Relaxed crystal structures

Ba2Mg2CuP3 (P63/mmc), relaxed in r2SCAN+rVV10:
{"group": "P6_3/mmc", "cell": {"a": 4.29, "c": 24.242}, "sites": [["Ba", "4e", 0, 0, 0.1575], ["Mg", "4f", "1/3", "2/3", 0.5385], ["Cu", "2c", "1/3", "2/3", 0.25], ["P", "2d", "1/3", "2/3", 0.75], ["P", "4f", "1/3", "2/3", 0.0701]]}

CsMg4P3 (P4/mmm), relaxed in r2SCAN+rVV10:
{"group": "P4/mmm", "cell": {"a": 4.358, "c": 10.455}, "sites": [["Cs", "1a", 0, 0, 0], ["P", "1b", 0, 0, 0.5], ["P", "2h", 0.5, 0.5, 0.2249], ["Mg", "4i", 0, 0.5, 0.3447]]}

KMg2Be5P5 (P63/mmc), relaxed in r2SCAN+rVV10:
{"group": "P6_3/mmc", "cell": {"a": 3.68, "c": 35.294}, "sites": [["K", "2a", 0, 0, 0], ["P", "4f", "1/3", "2/3", 0.0678], ["Be", "4f", "1/3", "2/3", 0.5789], ["Be", "4f", "1/3", "2/3", 0.1282], ["P", "4f", "1/3", "2/3", 0.6505], ["Mg", "4e", 0, 0, 0.1896], ["P", "2c", "1/3", "2/3", 0.25], ["Be", "2d", "1/3", "2/3", 0.75]]}

KThMg2P2N (P4/nmm), relaxed in r2SCAN+rVV10:
{"group": "P4/nmm", "origin": 1, "cell": {"a": 4.21, "c": 16.65}, "sites": [["N", "2a", 0, 0, 0], ["Th", "2c", 0, 0.5, 0.0651], ["P", "2c", 0, 0.5, 0.8233], ["Mg", "4f", 0, 0, 0.2664], ["P", "2c", 0, 0.5, 0.3555], ["K", "2c", 0, 0.5, 0.5641]]}

NaThMg2P2N (P4/nmm), relaxed in r2SCAN+rVV10:
{"group": "P4/nmm", "origin": 1, "cell": {"a": 4.165, "c": 15.925}, "sites": [["N", "2a", 0, 0, 0], ["Th", "2c", 0, 0.5, 0.0695], ["P", "2c", 0, 0.5, 0.8139], ["Mg", "4f", 0, 0, 0.281], ["P", "2c", 0, 0.5, 0.3752], ["Na", "2c", 0, 0.5, 0.5573]]}

KNaTh2Mg4P4N2 (P4mm), relaxed in r2SCAN+rVV10:
{"group": "P4mm", "cell": {"a": 4.187, "c": 16.395}, "sites": [["N", "2c", 0.5, 0, 0], ["Th", "1a", 0, 0, 0.0674], ["P", "1b", 0.5, 0.5, 0.1794], ["Mg", "2c", 0.5, 0, 0.2717], ["P", "1a", 0, 0, 0.3623], ["K", "1b", 0.5, 0.5, 0.4419], ["Na", "1a", 0, 0, 0.5706], ["P", "1b", 0.5, 0.5, 0.6366], ["Mg", "2c", 0.5, 0, 0.7282], ["P", "1a", 0, 0, 0.8193], ["Th", "1b", 0.5, 0.5, 0.9337]]}

ThMg2TlP2N (P4/nmm), relaxed in r2SCAN+rVV10:
{"group": "P4/nmm", "origin": 1, "cell": {"a": 4.154, "c": 17.202}, "sites": [["N", "2a", 0, 0, 0], ["Th", "2c", 0, 0.5, 0.0646], ["P", "2c", 0, 0.5, 0.8279], ["Mg", "4f", 0, 0, 0.2603], ["P", "2c", 0, 0.5, 0.3474], ["Tl", "2c", 0, 0.5, 0.5682]]}

Mg3Be4P4H2 (R-3m), relaxed in r2SCAN:
{"group": "R-3m", "cell": {"a": 3.626, "c": 45.02}, "sites": [["Mg", "3a", 0, 0, 0], ["Mg", "6c", 0, 0, 0.1381], ["H", "6c", 0, 0, 0.1809], ["Be", "6c", 0, 0, 0.247], ["P", "6c", 0, 0, 0.2964], ["Be", "6c", 0, 0, 0.385], ["P", "6c", 0, 0, 0.4345]]}

Na2SrTh2Mg4P4N2S (I4/mmm), relaxed in r2SCAN+rVV10:
{"group": "I4/mmm", "cell": {"a": 4.173, "c": 38.091}, "sites": [["Sr", "2a", 0, 0, 0], ["S", "2b", 0, 0, 0.5], ["P", "4e", 0, 0, 0.0929], ["Na", "4e", 0, 0, 0.4309], ["Mg", "8g", 0, 0.5, 0.1328], ["P", "4e", 0, 0, 0.3277], ["Th", "4e", 0, 0, 0.221], ["N", "4d", 0, 0.5, 0.25]]}

K2SrTh4Mg6P6N4S (I4/mmm), relaxed in r2SCAN+rVV10:
{"group": "I4/mmm", "cell": {"a": 4.171, "c": 59.147}, "sites": [["Sr", "2a", 0, 0, 0], ["S", "2b", 0, 0, 0.5], ["K", "4e", 0, 0, 0.4477], ["P", "4e", 0, 0, 0.0738], ["Mg", "8g", 0, 0.5, 0.0991], ["P", "4e", 0, 0, 0.3753], ["Th", "4e", 0, 0, 0.1561], ["N", "8g", 0, 0.5, 0.1747], ["Th", "4e", 0, 0, 0.3066], ["P", "4e", 0, 0, 0.2246], ["Mg", "4d", 0, 0.5, 0.25]]}

RbNa2Th2Mg4P4N2F (I4/mmm), relaxed in r2SCAN+rVV10:
{"group": "I4/mmm", "cell": {"a": 4.154, "c": 37.417}, "sites": [["Rb", "2a", 0, 0, 0], ["F", "2b", 0, 0, 0.5], ["P", "4e", 0, 0, 0.0899], ["Na", "4e", 0, 0, 0.4392], ["Mg", "8g", 0, 0.5, 0.1302], ["P", "4e", 0, 0, 0.3293], ["Th", "4e", 0, 0, 0.2203], ["N", "4d", 0, 0.5, 0.25]]}

KNa2Th2Mg4P4N2Cl (I4/mmm), relaxed in r2SCAN+rVV10:
{"group": "I4/mmm", "cell": {"a": 4.184, "c": 38.332}, "sites": [["K", "2a", 0, 0, 0], ["Cl", "2b", 0, 0, 0.5], ["P", "4e", 0, 0, 0.0943], ["Na", "4e", 0, 0, 0.4303], ["Mg", "8g", 0, 0.5, 0.1338], ["P", "4e", 0, 0, 0.327], ["Th", "4e", 0, 0, 0.2214], ["N", "4d", 0, 0.5, 0.25]]}

CsNa2Th4Mg6P6N4F (I4/mmm), relaxed in r2SCAN+rVV10:
{"group": "I4/mmm", "cell": {"a": 4.15, "c": 55.836}, "sites": [["Cs", "2a", 0, 0, 0], ["F", "2b", 0, 0, 0.5], ["Na", "4e", 0, 0, 0.4574], ["P", "4e", 0, 0, 0.0626], ["Mg", "8g", 0, 0.5, 0.0896], ["P", "4e", 0, 0, 0.3832], ["Th", "4e", 0, 0, 0.15], ["N", "8g", 0, 0.5, 0.1699], ["Th", "4e", 0, 0, 0.3102], ["P", "4e", 0, 0, 0.2229], ["Mg", "4d", 0, 0.5, 0.25]]}

CsNa2Th4Mg6P6N4F (I4/mmm), relaxed in r2SCAN:
{"group": "I4/mmm", "cell": {"a": 4.162, "c": 56.215}, "sites": [["Cs", "2a", 0, 0, 0], ["F", "2b", 0, 0, 0.5], ["Na", "4e", 0, 0, 0.4572], ["P", "4e", 0, 0, 0.0628], ["Mg", "8g", 0, 0.5, 0.0896], ["P", "4e", 0, 0, 0.3835], ["Th", "4e", 0, 0, 0.1501], ["N", "8g", 0, 0.5, 0.1699], ["Th", "4e", 0, 0, 0.3103], ["P", "4e", 0, 0, 0.2231], ["Mg", "4d", 0, 0.5, 0.25]]}

RbNa2Th6Mg8P8N6H (I4/mmm), relaxed in r2SCAN:
{"group": "I4/mmm", "cell": {"a": 4.151, "c": 74.096}, "sites": [["Rb", "2a", 0, 0, 0], ["H", "2b", 0, 0, 0.5], ["Na", "4e", 0, 0, 0.4677], ["P", "4e", 0, 0, 0.0467], ["Mg", "8g", 0, 0.5, 0.0671], ["P", "4e", 0, 0, 0.4124], ["Th", "4e", 0, 0, 0.1131], ["N", "8g", 0, 0.5, 0.1282], ["Th", "4e", 0, 0, 0.3568], ["P", "4e", 0, 0, 0.1686], ["Mg", "8g", 0, 0.5, 0.1891], ["P", "4e", 0, 0, 0.2905], ["Th", "4e", 0, 0, 0.2349], ["N", "4d", 0, 0.5, 0.25]]}

RbNa2Th6Mg8P8N6H (I4/mmm), relaxed in r2SCAN+rVV10:
{"group": "I4/mmm", "cell": {"a": 4.14, "c": 73.603}, "sites": [["Rb", "2a", 0, 0, 0], ["H", "2b", 0, 0, 0.5], ["Na", "4e", 0, 0, 0.4678], ["P", "4e", 0, 0, 0.0466], ["Mg", "8g", 0, 0.5, 0.0672], ["P", "4e", 0, 0, 0.4122], ["Th", "4e", 0, 0, 0.113], ["N", "8g", 0, 0.5, 0.1282], ["Th", "4e", 0, 0, 0.3566], ["P", "4e", 0, 0, 0.1685], ["Mg", "8g", 0, 0.5, 0.1891], ["P", "4e", 0, 0, 0.2903], ["Th", "4e", 0, 0, 0.2348], ["N", "4d", 0, 0.5, 0.25]]}

RbNa2Th6Mg8P8N6H (R3m), relaxed in r2SCAN+rVV10:
{"group": "R3m", "cell": {"a": 4.147, "c": 129.72}, "sites": [["P", "3a", 0, 0, 0], ["Mg", "3a", 0, 0, 0.6723], ["Mg", "3a", 0, 0, 0.0202], ["P", "3a", 0, 0, 0.6931], ["Th", "3a", 0, 0, 0.3756], ["N", "3a", 0, 0, 0.0465], ["N", "3a", 0, 0, 0.3938], ["Th", "3a", 0, 0, 0.0643], ["P", "3a", 0, 0, 0.7474], ["Mg", "3a", 0, 0, 0.4195], ["Mg", "3a", 0, 0, 0.7676], ["P", "3a", 0, 0, 0.4404], ["Th", "3a", 0, 0, 0.1229], ["N", "3a", 0, 0, 0.7938], ["N", "3a", 0, 0, 0.141], ["Th", "3a", 0, 0, 0.8115], ["P", "3a", 0, 0, 0.4946], ["Mg", "3a", 0, 0, 0.1667], ["Mg", "3a", 0, 0, 0.5148], ["P", "3a", 0, 0, 0.1876], ["Th", "3a", 0, 0, 0.8701], ["N", "3a", 0, 0, 0.541], ["N", "3a", 0, 0, 0.8883], ["Th", "3a", 0, 0, 0.5588], ["P", "3a", 0, 0, 0.2419], ["Mg", "3a", 0, 0, 0.914], ["Mg", "3a", 0, 0, 0.262], ["P", "3a", 0, 0, 0.935], ["Na", "3a", 0, 0, 0.6113], ["Na", "3a", 0, 0, 0.9598], ["H", "3a", 0, 0, 0.6292], ["Rb", "3a", 0, 0, 0.3173]]}

RbNa2Th6Mg8P8N6H (P3m1), relaxed in r2SCAN+rVV10:
{"group": "P3m1", "cell": {"a": 4.146, "c": 43.773}, "sites": [["P", "1a", 0, 0, 0], ["Mg", "1c", "2/3", "1/3", 0.0167], ["Mg", "1a", 0, 0, 0.0601], ["P", "1c", "2/3", "1/3", 0.0784], ["Th", "1b", "1/3", "2/3", 0.1254], ["N", "1a", 0, 0, 0.1379], ["N", "1b", "1/3", "2/3", 0.1791], ["Th", "1a", 0, 0, 0.1905], ["P", "1c", "2/3", "1/3", 0.2392], ["Mg", "1b", "1/3", "2/3", 0.2554], ["Mg", "1c", "2/3", "1/3", 0.2992], ["P", "1b", "1/3", "2/3", 0.3172], ["Th", "1a", 0, 0, 0.3642], ["N", "1c", "2/3", "1/3", 0.3767], ["N", "1a", 0, 0, 0.4179], ["Th", "1c", "2/3", "1/3", 0.4294], ["P", "1b", "1/3", "2/3", 0.478], ["Mg", "1a", 0, 0, 0.4942], ["Mg", "1b", "1/3", "2/3", 0.538], ["P", "1a", 0, 0, 0.556], ["Th", "1c", "2/3", "1/3", 0.603], ["N", "1b", "1/3", "2/3", 0.6156], ["N", "1c", "2/3", "1/3", 0.6567], ["Th", "1b", "1/3", "2/3", 0.6682], ["P", "1a", 0, 0, 0.7167], ["Mg", "1c", "2/3", "1/3", 0.7332], ["Mg", "1a", 0, 0, 0.7766], ["P", "1c", "2/3", "1/3", 0.7952], ["Na", "1b", "1/3", "2/3", 0.8237], ["Na", "1c", "2/3", "1/3", 0.8696], ["H", "1b", "1/3", "2/3", 0.8765], ["Rb", "1b", "1/3", "2/3", 0.9524]]}
